Relaxed surfaces of Zn5S5NaI (Pca21)

Miller indices refer to the conventional cell with roughly a = 6.6 Å, b = 25.5 Å, c = 6.2 Å. A slab's termination, or an adsorbate's site, needn't be the most stable one. Unless it was free, the lattice is the bulk crystal's, which may come from another functional.

A (010) slab (4 I, 4 Na, 20 S and 20 Zn atoms), relaxed in r2SCAN+rVV10:
48
Lattice="6.2527 0 0 0 6.5707 0 0 0 37.2879" pbc="T T F"
I 5.748 0.038 7.485
Na 2.648 0.067 7.505
I 2.621 3.248 7.485
Na 5.774 3.218 7.505
S 5.506 3.753 10.121
S 2.38 6.104 10.121
Zn 3.257 4.02 10.308
Zn 0.131 5.836 10.308
S 5.481 0.539 12.004
Zn 3.146 0.558 12.023
Zn 0.02 2.728 12.023
S 2.354 2.746 12.004
Zn 3.147 3.839 13.91
S 5.482 3.827 13.92
Zn 0.021 6.017 13.91
S 2.355 6.029 13.92
Zn 3.148 0.55 15.812
S 5.481 0.547 15.801
Zn 0.022 2.736 15.812
S 2.355 2.738 15.801
Zn 3.148 3.835 17.694
S 5.481 3.834 17.702
Zn 0.022 6.021 17.694
S 2.354 6.022 17.702
Zn 3.148 0.55 19.594
S 5.481 0.548 19.586
Zn 0.022 2.736 19.594
S 2.354 2.737 19.586
Zn 3.148 3.835 21.476
S 5.481 3.833 21.487
Zn 0.022 6.021 21.476
S 2.355 6.023 21.487
S 5.482 0.542 23.368
Zn 3.147 0.554 23.377
Zn 0.021 2.732 23.377
S 2.355 2.744 23.368
Zn 3.146 3.843 25.265
S 5.481 3.825 25.284
Zn 0.02 6.013 25.265
S 2.354 6.031 25.284
Zn 3.257 0.735 26.98
Zn 0.131 2.55 26.98
S 5.506 0.467 27.167
S 2.38 2.818 27.167
I 5.748 3.323 29.803
Na 2.648 3.352 29.783
I 2.621 6.533 29.803
Na 5.774 6.504 29.783

A (110) slab (8 I, 8 Na, 40 S and 40 Zn atoms), relaxed in r2SCAN+rVV10 with the first 35 atoms held:
96
Lattice="6.2527 0 0 0 26.3042 0 0 0 27.741" pbc="T T F"
Zn 3.165 26.156 11.657
S 5.498 26.153 11.654
Zn 0.16 20.537 11.752
Zn 0.037 7.721 11.877
S 2.372 7.731 11.894
S 2.395 20.377 12.11
S 5.495 9.84 12.456
Zn 3.159 9.851 12.483
Zn 3.159 22.479 12.618
S 5.495 22.476 12.59
Zn 0.04 4.062 12.827
S 2.373 4.061 12.831
Na 2.555 17.889 13.225
I 5.665 18.067 13.262
Zn 3.165 6.168 13.421
S 5.498 6.169 13.416
Zn 0.038 0.398 13.772
S 2.372 0.397 13.777
I 2.538 14.802 13.932
Na 5.682 14.98 13.969
Zn 3.166 2.503 14.367
S 5.499 2.505 14.362
Zn 0.033 10.39 14.575
S 2.369 10.394 14.604
Zn 0.033 23.019 14.71
S 2.369 23.03 14.737
S 5.521 12.493 15.083
Zn 3.164 25.148 15.316
S 5.499 25.139 15.299
Zn 3.286 12.333 15.441
Zn 0.038 6.713 15.536
S 2.372 6.717 15.54
Zn 3.164 8.82 16.136
S 5.499 8.82 16.116
S 5.521 21.424 16.172
S 2.435 25.012 7.293
S 5.546 0.987 7.921
Zn 0.316 25.3 7.922
S 2.429 8.617 8.084
S 2.45 21.315 8.214
Zn 3.422 0.417 8.347
Zn 0.303 8.87 8.688
S 5.506 10.844 8.698
Zn 0.32 21.533 8.785
Zn 3.103 23.433 8.85
S 5.494 23.532 8.922
S 2.436 4.997 9.026
Zn 3.372 10.316 9.2
Zn 0.327 5.16 9.651
Zn 3.08 7.093 9.701
S 5.474 7.141 9.751
S 5.51 19.818 9.784
I 2.612 17.171 9.92
Zn 3.245 20.163 10.004
Zn 0.034 1.394 10.062
S 2.38 1.418 10.129
Na 5.761 17.084 10.14
S 5.49 3.489 10.724
Zn 3.143 3.578 10.665
Zn 0.119 11.227 10.782
S 2.405 11.408 10.933
Na 2.615 14.155 10.866
I 5.711 13.974 10.994
S 2.386 24.038 11.045
Zn 0.048 24.055 11.088
I 2.567 18.85 16.252
Zn 3.264 21.644 16.366
Zn 0.015 2.952 16.535
S 2.364 3.057 16.475
Na 5.722 18.731 16.484
S 5.504 5.127 17.054
Zn 3.156 5.156 17.123
Zn 0.129 12.631 17.182
I 5.72 15.662 17.25
S 2.377 13.026 17.413
Na 2.614 15.785 17.357
S 2.347 25.71 17.45
Zn 3.458 1.385 17.545
Zn 6.205 25.703 17.505
Zn 0.108 22.262 18.122
S 5.568 1.517 18.168
S 2.355 9.322 18.29
Zn 6.212 9.403 18.322
Zn 3.437 11.32 18.419
S 2.376 22.036 18.444
Zn 3.446 24.005 18.503
Zn 0.288 6.118 18.837
S 5.571 11.523 18.986
S 5.57 24.152 19.101
S 2.412 5.553 19.27
Zn 3.433 7.54 19.272
Na 2.605 19.51 19.545
I 5.711 19.774 19.663
S 5.554 7.833 19.888
Na 5.737 16.691 20.207
I 2.607 16.538 20.396

A (120) slab (8 I, 8 Na, 40 S and 40 Zn atoms), relaxed in r2SCAN+rVV10 with the first 36 atoms held:
96
Lattice="6.2527 0 0 0 28.6606 0 0 0 27.7462" pbc="T T F"
I 2.538 20.345 11.642
Na 5.682 20.527 11.639
S 5.521 27.299 12.357
Zn 3.286 27.657 12.517
Zn 0.037 3.076 12.627
S 2.372 3.08 12.645
Zn 3.165 5.263 12.744
S 5.498 5.259 12.741
Zn 0.04 9.628 12.949
S 2.373 9.627 12.954
I 2.538 24.81 13.036
Zn 3.165 11.812 13.061
S 5.498 11.812 13.056
Zn 0.033 16.186 13.249
Na 5.682 24.701 13.182
S 2.369 16.196 13.277
S 5.521 18.349 13.278
Zn 3.286 18.272 13.662
Zn 0.16 28.465 14.084
Zn 3.159 1.891 14.497
S 5.495 1.881 14.47
S 2.395 28.389 14.468
Na 2.555 22.036 14.564
Zn 0.038 6.264 14.685
S 2.372 6.264 14.69
I 5.665 21.928 14.71
Zn 3.166 8.449 14.797
S 5.499 8.45 14.792
Zn 0.038 12.814 15.002
S 2.372 12.818 15.005
Zn 3.164 15.001 15.12
S 5.499 14.997 15.101
Zn 0.16 19.08 15.229
S 2.395 19.438 15.39
Na 2.555 26.211 16.107
I 5.665 26.393 16.104
S 2.423 12.95 7.274
S 5.504 15.285 7.375
Zn 0.311 13.371 7.838
Zn 3.38 14.849 7.974
S 2.436 3.146 8.775
S 5.544 5.517 8.856
Na 2.687 18.876 8.935
I 5.77 18.859 8.942
S 2.432 9.666 9.028
Zn 3.09 11.856 9.201
Zn 0.315 3.581 9.304
S 5.479 11.952 9.288
Zn 0.08 16.193 9.314
Zn 3.42 5.059 9.405
S 2.388 16.273 9.43
Zn 0.33 9.999 9.615
I 5.682 23.325 10.255
Na 2.558 23.316 10.373
S 2.465 28.406 10.513
Zn 3.094 1.965 10.657
S 5.491 2.059 10.658
Zn 0.034 6.413 10.845
S 2.379 6.443 10.904
Zn 0.328 0.088 10.991
S 5.491 8.598 11.026
Zn 3.144 8.673 10.952
Zn 0.037 13.025 11.237
S 2.378 12.961 11.197
Zn 3.152 15.175 11.311
S 5.499 15.208 11.278
Zn 0.026 2.902 16.436
S 2.372 2.869 16.469
Zn 3.164 5.052 16.509
S 5.504 5.116 16.549
S 2.364 9.478 16.72
Zn 0.017 9.404 16.794
S 5.506 11.634 16.842
Zn 3.455 17.988 16.756
Zn 3.16 11.664 16.901
S 2.365 16.018 17.088
Zn 6.22 16.111 17.089
S 5.591 18.331 17.233
Na 5.684 23.421 17.373
I 2.556 23.412 17.491
Zn 3.456 8.078 18.132
S 5.514 1.804 18.316
Zn 0.293 13.018 18.341
Zn 3.207 1.884 18.432
Zn 3.442 14.496 18.443
S 2.352 6.125 18.459
Zn 6.217 6.221 18.545
S 5.558 8.411 18.718
I 2.644 27.879 18.804
Na 5.813 27.862 18.811
S 2.417 12.56 18.89
S 5.563 14.93 18.972
Zn 0.253 3.228 19.772
Zn 3.437 4.705 19.908
S 2.378 2.792 20.371
S 5.549 5.127 20.472

A (110) slab (8 I, 8 Na, 40 S and 40 Zn atoms), relaxed in r2SCAN+rVV10 with the first 34 atoms held:
96
Lattice="6.2527 0 0 0 26.3042 0 0 0 27.3363" pbc="T T F"
Zn 3.166 5.158 11.658
S 5.499 5.155 11.655
Zn 0.16 12.773 11.731
Na 2.555 15.803 11.739
I 5.665 15.665 11.858
S 2.395 13.087 11.967
Zn 0.037 25.691 12.003
S 2.372 25.691 12.023
Zn 3.165 1.493 12.603
S 5.498 1.49 12.599
Zn 0.16 22.178 12.698
Zn 0.037 9.363 12.823
S 2.372 9.372 12.84
S 2.395 22.018 13.056
Zn 3.159 11.492 13.429
S 5.495 11.481 13.402
S 5.495 24.117 13.535
Zn 3.159 24.121 13.564
Zn 0.04 5.704 13.772
S 2.373 5.702 13.777
Na 2.555 19.531 14.17
I 5.665 19.709 14.207
Zn 3.165 7.809 14.367
S 5.498 7.81 14.362
Zn 0.038 2.039 14.718
S 2.372 2.038 14.723
I 2.538 16.444 14.877
Na 5.682 16.622 14.914
Zn 3.166 4.144 15.312
S 5.499 4.146 15.308
Zn 0.033 12.032 15.521
S 2.369 12.035 15.55
Zn 0.033 24.66 15.656
S 2.369 24.671 15.683
S 2.443 4.021 7.299
I 5.729 17.968 7.725
Zn 0.324 4.3 7.928
S 5.55 6.287 7.92
Na 2.606 17.804 7.938
S 2.458 0.349 8.212
Zn 3.422 5.735 8.353
I 2.576 14.722 8.479
Na 5.724 15.007 8.616
Zn 0.358 0.565 8.834
Zn 3.11 2.446 8.862
S 5.497 2.534 8.939
S 2.436 10.364 9.022
S 2.453 23.001 9.159
Zn 0.296 10.471 9.602
S 5.5 12.455 9.662
Zn 0.319 23.176 9.725
Zn 3.087 25.139 9.819
S 5.482 25.174 9.857
Zn 3.227 12.273 9.997
Zn 0.034 6.704 10.063
S 2.381 6.737 10.131
S 5.49 8.793 10.712
Zn 3.138 8.909 10.658
S 5.504 21.476 10.731
Na 5.727 18.708 10.761
I 2.58 18.854 10.892
S 2.385 3.044 11.046
Zn 3.256 21.882 10.956
Zn 0.05 3.063 11.1
S 5.517 14.139 16.033
Zn 3.177 0.472 16.231
S 5.512 0.487 16.269
Zn 3.263 14.018 16.334
Zn 0.014 8.292 16.535
S 2.365 8.38 16.474
Zn 3.154 10.482 17.147
S 5.504 10.453 17.064
I 2.595 20.53 17.157
S 5.537 23.11 17.213
Na 5.752 20.37 17.26
S 2.352 4.722 17.436
Zn 3.252 23.292 17.362
Zn 6.215 4.741 17.493
Zn 3.462 6.711 17.539
Na 2.64 17.42 18.023
Zn 0.101 14.472 18.137
S 5.572 6.849 18.162
I 5.743 17.339 18.25
S 2.388 14.695 18.341
S 2.363 1.07 18.366
Zn 6.226 1.134 18.453
Zn 3.482 3.04 18.473
Zn 0.284 11.441 18.865
Zn 0.253 24.21 18.943
S 5.581 3.228 19.099
S 2.41 10.87 19.296
Zn 3.388 12.891 19.297
S 2.388 23.681 19.442
Zn 3.443 25.656 19.446
S 5.54 13.199 19.865
S 5.566 25.907 20.061

A (112) slab (16 I, 16 Na, 80 S and 80 Zn atoms), relaxed in r2SCAN+rVV10 with the first 72 atoms held:
192
Lattice="14.5531 0 0 -5.9334 25.6262 0 0 0 25.9253" pbc="T T F"
Zn -5.351 23.924 10.929
S 4.556 4.017 10.993
Zn 5.891 5.92 11.025
Na 9.435 15.493 11.074
I 2.078 15.657 11.075
Zn 3.162 18.443 11.08
S 6.885 23.947 11.152
Zn 12.155 7.871 11.288
Zn 9.189 20.147 11.348
S 4.555 0.256 11.411
Zn 5.887 2.163 11.447
I 9.505 12.34 11.37
Na 2.164 12.508 11.402
S 9.839 7.892 11.514
S 6.873 20.176 11.573
Zn 12.169 4.094 11.707
S 1.682 9.843 11.749
S -1.37 22.117 11.824
S 9.852 4.121 11.93
Zn -0.047 24.028 11.862
Zn 12.169 0.332 12.126
S 1.597 6.053 12.185
Zn 2.928 7.974 12.211
S -1.285 18.324 12.23
S 9.853 0.36 12.347
Zn -0.039 20.249 12.27
I 6.539 15.804 12.406
Na -0.803 15.648 12.474
Zn 6.23 22.202 12.542
S 1.588 2.289 12.606
Zn 2.92 4.198 12.64
Zn 9.064 9.703 12.707
S 6.812 9.956 12.764
I -0.889 12.504 12.844
Na 6.468 12.664 12.807
S 3.911 22.222 12.768
Zn 9.196 6.128 12.903
S -4.344 24.154 13.022
Zn 2.921 0.436 13.058
S 6.878 6.158 13.128
Zn 6.097 18.67 13.133
S 3.846 18.437 13.244
Zn 9.203 2.371 13.32
S -1.368 8.098 13.373
S -4.335 20.382 13.432
S 6.886 2.393 13.542
Zn 0.196 9.787 13.46
Zn -3.009 22.304 13.47
Zn 3.269 24.235 13.735
S 13.175 4.328 13.799
Zn -0.042 6.231 13.831
Na 3.501 15.804 13.88
I 10.698 15.968 13.881
Zn -2.771 18.754 13.886
S 0.952 24.258 13.958
Zn 6.222 8.182 14.094
S 13.175 0.567 14.217
I 3.572 12.651 14.176
Na 10.783 12.819 14.208
Zn 3.255 20.458 14.154
Zn -0.046 2.474 14.252
S 3.906 8.203 14.32
S 0.939 20.487 14.379
Zn 6.235 4.405 14.513
S 10.301 10.154 14.555
S 7.25 22.428 14.63
S 3.918 4.432 14.736
Zn 8.573 24.339 14.668
Zn 6.236 0.643 14.932
S 10.216 6.364 14.991
Zn 11.548 8.285 15.017
S 7.335 18.635 15.035
S 1.14 17.916 7.217
S 7.403 23.437 7.241
S 4.139 5.441 7.401
S 10.378 7.252 7.564
S 7.468 19.675 7.667
S 4.313 2.013 7.832
S 10.38 3.598 8.087
Zn 2.812 3.692 8.062
Zn 3.037 18.144 8.117
I 7.953 15.54 8.152
Zn 8.392 21.639 8.216
S -1.875 23.728 8.176
Zn 8.714 24.826 8.169
Na 0.601 15.302 8.254
Zn 11.682 8.61 8.546
S 4.513 25.527 8.492
Zn 11.352 5.493 8.643
S 1.206 7.614 8.559
I 0.792 12.108 8.558
S -1.87 19.878 8.631
Zn 5.445 3.972 8.661
Zn 8.56 18.071 8.723
Zn 3.389 7.023 8.766
S 7.549 9.454 8.789
Na 7.789 12.092 8.759
Zn 0.281 19.314 8.755
S 0.775 3.836 8.902
S 4.509 21.752 8.867
Zn 0.127 23.817 8.869
Zn 11.379 1.849 9.026
Zn 5.741 23.692 9.049
Zn 3.748 0.285 9.183
Zn 8.626 7.542 9.185
S 7.392 5.54 9.322
S 4.718 17.994 9.441
Zn 5.912 20.055 9.394
I -2.164 15.559 9.511
S 1.35 0.144 9.628
Zn -2.317 21.92 9.648
Na 5.185 15.273 9.726
S 7.43 1.931 9.758
Zn 8.793 3.771 9.81
Zn 0.604 9.396 9.793
S -4.695 21.919 9.947
Zn 0.637 5.87 9.967
S -1.738 9.704 9.995
I 4.992 12.253 10.004
Na -2 12.47 9.982
Zn 8.921 0.256 10.179
Zn -2.489 18.456 10.292
S 1.716 23.828 10.308
S 12.816 5.875 10.353
Zn 0.599 2.247 10.492
S 4.573 7.798 10.588
Zn 6.274 9.419 10.588
S 9.813 18.114 10.553
S 1.574 20.023 10.563
Zn 3.08 21.9 10.605
S 12.825 2.079 10.778
S 3.909 0.738 15.123
I 0.576 16.15 15.216
Zn 8.587 20.591 15.165
S 10.197 2.542 15.393
Zn 11.493 4.408 15.44
Zn 0.403 22.521 15.422
S 0.977 10.332 15.537
Zn 3.29 10.062 15.597
Na 7.988 16.031 15.628
S -1.979 22.557 15.571
I 7.665 12.781 15.72
Zn 3.384 6.434 15.764
S 4.336 24.437 15.773
Na 0.839 13.088 15.897
S 0.937 6.378 15.991
S -2.066 18.787 16.041
Zn 0.22 18.999 16.049
Zn 11.612 0.708 16.053
Zn 8.239 6.464 16.094
Zn -2.93 24.549 16.058
S 7.233 8.457 16.195
Zn 5.455 18.858 16.205
S 0.996 2.629 16.332
Zn 3.396 2.728 16.33
Zn 8.75 10.231 16.294
S 4.244 20.718 16.261
Zn 0.222 8.459 16.365
Zn 8.259 2.567 16.537
Zn -3.029 20.767 16.508
Zn 5.707 22.651 16.476
S 7.185 4.6 16.707
S -5.028 24.521 16.847
Zn -0.092 4.495 16.858
Na -2.612 16.249 16.859
I 4.835 16.405 16.851
Zn 2.412 24.58 16.936
S 7.078 0.802 17.109
I -2.136 12.885 17.057
S -1.936 8.723 17.152
Na 4.669 13.08 17.211
Zn -0.18 0.865 17.323
S 9.478 20.654 17.301
Zn 5.267 8.538 17.411
S 4.266 10.472 17.544
Zn 2.291 20.802 17.487
S 1.22 22.778 17.547
Zn 12.234 6.644 17.609
Zn 11.358 10.633 17.646
S 12.351 4.517 17.682
Zn 8.434 22.591 17.763
Zn 5.08 4.652 17.888
S 4.138 6.684 17.916
S 12.389 1.228 18.067
S 1.167 19.006 18.061
Na 2.021 16.509 18.162
I 9.344 16.071 18.346
S 4.185 2.76 18.387
S 9.378 10.393 18.472
Na 9.259 13.129 18.497
S 6.441 22.805 18.547
I 2.012 13.6 18.626

A (102) slab (16 I, 16 Na, 80 S and 80 Zn atoms), relaxed in r2SCAN+rVV10 with the first 72 atoms held:
192
Lattice="14.5531 0 0 0 25.4703 0 0 0 25.6587" pbc="T T F"
I 3.852 14.4 10.807
S 10.489 2.84 10.927
S 10.499 6.634 10.919
I 10.978 11.071 10.878
Na 3.781 11.234 10.859
Na 11.064 14.236 10.857
S 10.582 16.923 10.909
S 10.497 20.738 10.924
S 10.488 24.526 10.928
Zn 11.821 0.947 11.173
Zn 11.825 4.727 11.168
Zn 12.062 8.302 11.191
Zn 11.828 18.832 11.161
Zn 11.82 22.633 11.172
Zn 3.549 2.838 11.645
Zn 3.536 6.638 11.645
Zn 3.543 20.743 11.646
Zn 3.55 24.523 11.646
Zn 3.411 17.168 11.845
S 1.232 2.84 11.869
S 1.219 6.634 11.871
S 1.159 16.923 11.93
S 1.225 20.738 11.873
S 1.233 24.526 11.87
I 0.886 11.071 12.218
S 7.522 0.945 12.34
S 7.53 4.732 12.335
S 7.615 8.547 12.32
Na 8.097 11.234 12.268
Na 0.815 14.236 12.271
I 8.011 14.4 12.29
S 7.532 18.836 12.33
S 7.522 22.631 12.338
Zn 8.853 2.838 12.583
Zn 8.861 6.638 12.573
Zn 9.096 17.168 12.603
Zn 8.858 20.743 12.58
Zn 8.854 24.523 12.585
Zn 0.583 0.947 13.058
Zn 0.577 4.727 13.058
Zn 0.569 18.832 13.056
Zn 0.582 22.633 13.056
S 12.82 0.945 13.281
S 12.811 4.732 13.285
Zn 0.444 8.302 13.257
S 12.746 8.547 13.341
S 12.806 18.836 13.283
S 12.818 22.631 13.281
I 12.472 14.4 13.63
S 4.556 2.84 13.75
S 4.565 6.634 13.742
I 5.045 11.071 13.701
Na 12.401 11.234 13.682
Na 5.13 14.236 13.68
S 4.648 16.923 13.732
S 4.563 20.738 13.747
S 4.555 24.526 13.751
Zn 5.887 0.947 13.996
Zn 5.891 4.727 13.991
Zn 6.129 8.302 14.014
Zn 5.895 18.832 13.984
Zn 5.886 22.633 13.995
Zn 12.169 2.838 14.468
Zn 12.155 6.638 14.468
Zn 12.163 20.743 14.47
Zn 12.169 24.523 14.47
S 9.852 2.84 14.692
S 9.839 6.634 14.695
Zn 12.031 17.168 14.668
S 9.844 20.738 14.696
S 9.853 24.526 14.693
S 9.779 16.923 14.753
S 9.985 8.477 7.327
S 9.933 0.929 7.457
S 9.916 4.72 7.464
S 9.953 18.737 7.487
S 9.94 22.59 7.456
S 1.888 2.854 7.943
S 1.885 6.646 7.925
I 2.282 10.828 7.924
S 1.897 16.99 7.855
S 1.902 20.764 7.947
S 1.896 24.537 7.948
Na 9.382 11.12 8.029
I 9.798 14.199 8.015
Na 2.347 14.369 8.123
Zn 11.885 0.933 8.227
Zn 11.87 4.758 8.228
Zn 11.861 8.446 8.236
Zn 11.921 18.668 8.24
Zn 11.891 22.573 8.231
Zn 2.87 18.815 8.639
Zn 2.871 0.956 8.712
Zn 9.266 2.828 8.743
Zn 2.865 4.744 8.711
Zn 9.266 6.699 8.667
Zn 9.279 20.669 8.728
Zn 2.874 22.635 8.719
Zn 9.271 24.488 8.737
Zn 2.972 8.398 8.774
S 7.018 6.66 8.914
S 7.031 2.844 8.953
S 6.98 16.885 8.996
Zn 9.164 17.125 9.036
S 7.046 20.718 8.967
S 7.039 24.52 8.955
I 6.671 11.076 9.383
Na 6.951 14.274 9.367
I 13.945 14.391 9.401
S 13.601 8.591 9.499
Na 14.112 11.326 9.484
S 13.566 0.944 9.576
S 13.567 4.754 9.563
S 13.592 18.752 9.597
S 13.57 22.602 9.582
Zn 0.426 2.847 9.688
Zn 0.399 6.695 9.677
Zn 0.671 16.928 9.699
Zn 0.427 20.663 9.673
Zn 0.431 24.501 9.686
Zn 6.624 0.943 10.142
Zn 6.627 4.743 10.131
Zn 6.575 18.786 10.096
Zn 6.629 22.615 10.133
Zn 6.446 8.251 10.384
S 4.227 0.95 10.504
S 4.221 4.744 10.503
S 4.196 18.838 10.493
S 4.235 22.636 10.512
S 4.16 8.576 10.628
S 1.68 0.942 15.078
S 1.68 4.758 15.077
S 1.725 8.563 15.084
I 9.51 11.144 15.096
Na 9.475 14.231 15.114
I 2.022 14.316 15.121
S 1.674 18.815 15.077
S 1.669 22.608 15.086
Na 2.414 11.183 15.43
Zn 3.146 17.033 15.488
Zn 3.052 2.852 15.602
Zn 3.063 6.67 15.611
Zn 3.061 20.722 15.586
Zn 3.058 24.511 15.603
Zn 9.148 0.948 15.912
Zn 9.145 4.738 15.915
Zn 9.134 18.819 15.905
Zn 9.151 22.628 15.908
S 6.852 0.966 16.136
S 6.84 4.742 16.139
S 6.855 22.666 16.136
Zn 9.063 8.266 16.2
S 6.825 8.514 16.168
S 6.839 18.884 16.155
Zn 14.403 0.962 16.29
Zn 14.398 4.795 16.289
Zn 14.445 8.499 16.291
Zn 14.389 18.828 16.295
Zn 14.388 22.627 16.292
Na 13.784 14.18 16.493
S 13.216 2.865 16.637
I 6.743 14.594 16.558
S 13.309 16.896 16.59
S 13.201 24.528 16.648
S 13.174 6.67 16.667
Na 6.216 11.124 16.667
S 13.189 20.727 16.655
I 13.703 10.97 16.794
Zn 5.723 2.858 16.907
Zn 5.719 6.636 16.931
Zn 5.68 17.119 16.932
Zn 5.709 20.846 16.913
Zn 5.722 24.578 16.91
Zn 11.314 17.023 17.621
Zn 11.16 2.817 17.679
S 3.721 2.88 17.692
S 3.713 6.824 17.705
S 3.65 16.844 17.665
S 3.725 20.561 17.68
Zn 11.119 20.668 17.686
S 3.726 24.443 17.693
Zn 11.14 24.486 17.684
Zn 11.115 6.648 17.809
Na 10.836 11.117 17.89
Na 3.863 14.209 17.871
S 10.067 0.921 18.07
S 10.066 4.703 18.07
S 10.149 8.573 18.135
I 10.887 14.456 18.089
S 10.029 18.751 18.098
S 10.055 22.583 18.074
I 3.636 11.315 18.186

A (100) slab (8 I, 8 Na, 40 S and 40 Zn atoms), relaxed in r2SCAN+rVV10:
96
Lattice="6.2527 0 0 0 25.4703 0 0 0 29.0863" pbc="T T F"
S 2.402 18.848 7.241
S 2.389 22.654 7.292
I 2.631 14.51 7.77
Zn 0.289 18.932 7.889
Na 5.791 14.417 8.006
Zn 0.276 22.78 7.988
Zn 3.06 20.726 8.392
S 5.461 17.046 8.452
S 5.446 20.824 8.518
S 5.501 24.705 8.491
Zn 3.155 17.204 8.631
Zn 3.378 24.032 8.749
S 2.394 2.846 10.515
S 2.406 6.641 10.533
Zn 0.115 17.162 10.545
S 2.327 20.757 10.67
Zn 6.239 20.765 10.748
S 2.339 24.545 10.727
Zn 6.244 24.555 10.664
S 2.36 16.943 10.77
Na 2.595 14.219 11.012
I 2.58 11.068 11.148
Zn 0.298 2.816 11.208
Zn 0.29 6.613 11.185
I 5.691 14.381 11.318
Na 5.734 11.213 11.507
Zn 3.11 1.054 11.737
Zn 3.052 4.728 11.669
S 5.469 8.506 11.747
S 5.454 0.939 11.844
S 5.439 4.714 11.794
Zn 3.097 18.856 11.78
S 5.44 18.855 11.813
Zn 3.107 22.627 11.816
S 5.449 22.661 11.824
Zn 3.204 8.192 11.978
S 2.326 4.725 13.941
Zn 0.098 8.354 13.86
Zn 6.247 0.917 14.044
S 2.325 0.958 13.953
Zn 6.243 4.737 14.026
S 2.314 18.837 13.984
Zn 6.224 18.86 14.004
S 2.314 22.629 13.997
Zn 6.227 22.625 14.019
S 2.358 8.526 14.067
I 2.559 14.428 14.344
Na 2.588 11.212 14.459
Na 5.715 14.258 14.627
I 5.685 11.042 14.742
S 5.484 16.944 15.019
Zn 3.12 24.553 15.042
Zn 3.101 2.845 15.068
S 5.441 2.841 15.089
Zn 3.098 6.61 15.082
S 5.44 6.633 15.102
Zn 3.117 20.733 15.061
S 5.452 20.745 15.145
S 5.451 24.513 15.133
Zn 3.224 17.117 15.226
Zn 0.077 17.278 17.108
S 2.327 24.531 17.242
S 2.323 2.809 17.262
Zn 6.233 2.844 17.27
S 2.313 6.615 17.274
Zn 6.223 6.615 17.307
S 2.343 16.964 17.339
S 2.313 20.756 17.292
Zn 6.237 24.417 17.349
Zn 6.179 20.742 17.417
Na 2.608 14.258 17.579
I 2.564 11.089 17.768
I 5.707 14.402 17.939
Zn 3.417 18.857 17.902
Zn 3.424 22.654 17.878
Na 5.722 11.251 18.075
Zn 3.113 4.706 18.338
S 5.486 8.527 18.316
Zn 3.118 0.916 18.422
S 5.465 0.925 18.36
S 5.454 4.713 18.416
Zn 3.241 8.308 18.541
S 5.532 18.829 18.554
S 5.52 22.624 18.571
Zn 0.252 1.438 20.338
Zn 0.029 8.267 20.455
S 2.374 0.765 20.595
S 2.32 4.646 20.569
S 2.334 8.425 20.634
Zn 6.186 4.744 20.694
Zn 3.402 2.69 21.099
Na 2.664 11.053 21.08
Zn 3.415 6.538 21.198
I 5.757 10.96 21.316
S 5.516 2.816 21.794
S 5.528 6.623 21.845

A (110) slab (8 I, 8 Na, 40 S and 40 Zn atoms), relaxed in r2SCAN+rVV10:
96
Lattice="6.2527 0 0 0 26.3042 0 0 0 27.1933" pbc="T T F"
S 2.389 25.013 7.302
I 2.627 13.042 7.455
Na 5.786 13.2 7.661
S 5.501 0.984 7.943
S 2.406 8.689 8.024
Zn 0.275 25.3 7.95
S 2.403 21.323 8.222
Zn 3.376 0.415 8.364
Zn 0.291 8.797 8.654
S 5.46 10.76 8.735
Zn 0.289 21.546 8.848
Zn 3.06 23.439 8.86
S 2.396 5.012 8.977
Zn 3.156 10.632 8.953
S 5.448 23.538 8.962
Zn 3.052 7.135 9.606
Zn 0.3 5.148 9.654
S 5.438 7.126 9.738
I 2.583 17.217 9.898
S 5.47 19.847 9.861
Zn 3.201 20.183 10.011
S 2.339 1.416 10.143
Zn 6.245 1.403 10.081
Na 5.738 17.167 10.288
Na 2.595 14.123 10.527
Zn 3.112 3.591 10.613
S 5.454 3.495 10.748
Zn 0.114 11.161 10.793
I 5.69 14.047 10.86
S 2.359 11.424 10.958
S 2.328 24.043 11.053
Zn 6.24 24.064 11.136
Zn 3.108 26.146 11.687
S 5.45 26.172 11.685
S 2.325 7.702 11.809
Zn 6.243 7.727 11.883
Zn 0.098 20.517 11.871
S 2.357 20.394 12.117
Zn 3.095 9.821 12.41
S 5.438 9.836 12.441
Zn 3.1 22.502 12.626
S 5.442 22.49 12.65
S 2.326 4.06 12.781
Zn 6.248 4.04 12.88
Na 2.586 17.888 13.154
Zn 3.1 6.172 13.374
S 5.441 6.168 13.4
I 5.683 18.124 13.384
S 2.315 0.398 13.794
Zn 6.227 0.394 13.82
I 2.556 14.745 13.809
Na 5.712 14.981 14.04
Zn 3.122 2.525 14.313
S 5.452 2.506 14.412
S 2.315 10.379 14.543
Zn 6.226 10.368 14.567
S 2.312 23.033 14.752
Zn 6.221 23.048 14.783
S 5.483 12.475 15.076
Zn 3.225 12.352 15.323
Zn 3.116 25.143 15.311
S 5.452 25.167 15.385
S 2.323 6.698 15.508
Zn 6.234 6.724 15.506
Zn 3.114 8.805 16.057
S 5.455 8.827 16.14
S 5.485 21.446 16.235
I 2.564 18.823 16.333
S 2.328 3.071 16.445
Zn 3.241 21.709 16.401
Zn 6.239 2.974 16.58
Na 5.721 18.747 16.666
Na 2.612 15.702 16.905
S 5.465 5.149 17.051
Zn 3.118 5.162 17.112
Zn 0.074 12.687 17.182
S 2.344 13.022 17.332
I 5.709 15.652 17.296
Zn 3.426 1.418 17.54
S 2.311 25.743 17.455
Zn 6.178 25.735 17.587
S 5.523 1.554 18.216
S 2.322 9.331 18.231
Zn 0.03 22.237 18.24
Zn 6.187 9.43 18.334
Zn 3.415 11.323 18.345
S 2.334 22.109 18.458
Zn 3.417 24.073 18.54
Zn 0.249 6.151 18.829
S 5.529 11.547 18.972
Zn 3.401 7.57 19.243
S 5.532 24.18 19.169
S 2.375 5.581 19.251
Na 2.66 19.67 19.532
I 5.753 19.828 19.738
S 5.515 7.857 19.891
